Relaxed surfaces of HfZrSC (P-3m1)

Miller indices refer to the conventional cell with roughly a = 3.4 Å, c = 12.1 Å. A slab's termination, or an adsorbate's site, needn't be the most stable one. Unless it was free, the lattice is the bulk crystal's, which may come from another functional.

A (0001) slab (4 C, 4 Hf, 4 S and 4 Zr atoms), relaxed in r2SCAN with the first 9 atoms held:
16
Lattice="3.4022 0 0 0 5.8928 0 0 0 27.1175" pbc="T T F"
S 1.701 5.008 6.321
Hf 0 3.959 7.947
Hf 1.701 0.931 8.022
C 1.701 2.965 9.222
C 0 5.874 9.214
Hf 0 1.964 10.426
Hf 1.701 4.911 10.426
S 1.701 0.982 12.207
S 0 3.929 12.207
Zr 0 1.95 14.035
Zr 1.701 4.932 14.059
C 0 0.014 15.301
C 1.701 2.937 15.292
Zr 0 3.875 16.501
Zr 1.701 1.03 16.581
S 0 2.06 18.239

A (0001) slab with CO added as an adsorbate (9 C, 8 Hf, 1 O, 8 S and 8 Zr atoms), relaxed in r2SCAN with the first 14 atoms held:
34
Lattice="3.4022 5.8928 0 -3.4022 5.8928 0 0 0 27.1175" pbc="T T F"
S 0 2.051 6.364
S 0 7.944 6.364
Zr -1.701 6.918 8.025
Zr 1.701 6.918 8.025
Zr 0 3.876 8.096
Zr 0 9.769 8.096
C 0 0.012 9.311
C 0 5.905 9.311
C -1.701 8.828 9.305
C 1.701 8.828 9.305
Zr 0 1.964 10.554
Zr -1.701 4.911 10.554
Zr 1.701 4.911 10.554
Zr 0 7.857 10.554
S -0.008 3.913 12.402
S -1.702 6.877 12.401
S 1.702 6.874 12.397
S 0.002 9.818 12.405
Hf 0.007 1.948 14.244
Hf -1.707 4.911 14.173
Hf 1.71 4.902 14.175
Hf 0.013 7.876 14.175
C 1.692 2.985 15.335
C -1.703 2.979 15.379
C 0.009 5.848 15.354
C 3.367 5.846 15.361
Hf 1.643 6.827 16.635
Hf -1.61 6.858 16.595
Hf 0.004 3.974 16.654
Hf 0.01 9.869 16.691
C -0.16 7.705 17.836
S 1.695 4.93 18.284
S -1.669 5.01 18.266
O 0.863 8.162 18.36

A (0001) slab with CO added as an adsorbate (9 C, 8 Hf, 1 O, 8 S and 8 Zr atoms), relaxed in r2SCAN with the first 18 atoms held:
34
Lattice="3.4022 5.8928 0 -3.4022 5.8928 0 0 0 27.1175" pbc="T T F"
S -1.701 5.008 6.321
S 1.701 5.008 6.321
Hf 0 3.959 7.947
Hf 0 9.852 7.947
Hf -1.701 6.824 8.022
Hf 1.701 6.824 8.022
C -1.701 2.965 9.222
C 1.701 2.965 9.222
C 0 5.874 9.214
C 0 11.767 9.214
Hf 0 1.964 10.426
Hf -1.701 4.911 10.426
Hf 1.701 4.911 10.426
Hf 0 7.857 10.426
S 0 3.929 12.207
S -1.701 6.875 12.207
S 1.701 6.875 12.207
S 0 9.821 12.207
Zr 0.008 1.962 14.059
Zr -1.689 4.93 14.052
Zr 1.707 4.903 14.107
Zr 0.001 7.861 14.055
C -0.006 0.039 15.248
C 1.663 2.91 15.269
C 0.003 5.926 15.297
C 1.712 8.806 15.277
Zr 0.068 9.803 16.522
Zr -0.049 3.892 16.564
Zr -1.686 6.94 16.614
Zr 1.711 6.924 16.591
C -1.887 4.762 17.848
S 0.002 2.001 18.246
S 0.04 7.962 18.234
O -0.895 5.201 18.395

A (0001) slab with CO added as an adsorbate (9 C, 8 Hf, 1 O, 8 S and 8 Zr atoms), relaxed in r2SCAN with the first 14 atoms held:
34
Lattice="3.4022 5.8928 0 -3.4022 5.8928 0 0 0 27.1175" pbc="T T F"
S 0 2.051 6.364
S 0 7.944 6.364
Zr -1.701 6.918 8.025
Zr 1.701 6.918 8.025
Zr 0 3.876 8.096
Zr 0 9.769 8.096
C 0 0.012 9.311
C 0 5.905 9.311
C -1.701 8.828 9.305
C 1.701 8.828 9.305
Zr 0 1.964 10.554
Zr -1.701 4.911 10.554
Zr 1.701 4.911 10.554
Zr 0 7.857 10.554
S 0.003 3.921 12.403
S -1.701 6.874 12.399
S 1.701 6.876 12.399
S -0.003 9.814 12.403
Hf -1.701 4.896 14.15
Hf -0.003 1.975 14.189
Hf 1.701 4.898 14.157
Hf 0.003 7.868 14.189
C -1.701 2.963 15.379
C 1.701 2.97 15.372
C -3.389 5.879 15.386
C -0.013 5.879 15.386
Hf -0.012 3.986 16.638
Hf -1.701 6.836 16.572
Hf 1.701 6.843 16.597
Hf 0.012 9.879 16.638
S 1.701 4.819 18.281
S -1.701 5.044 18.269
C 1.701 7.789 18.632
O 1.701 8.047 19.748
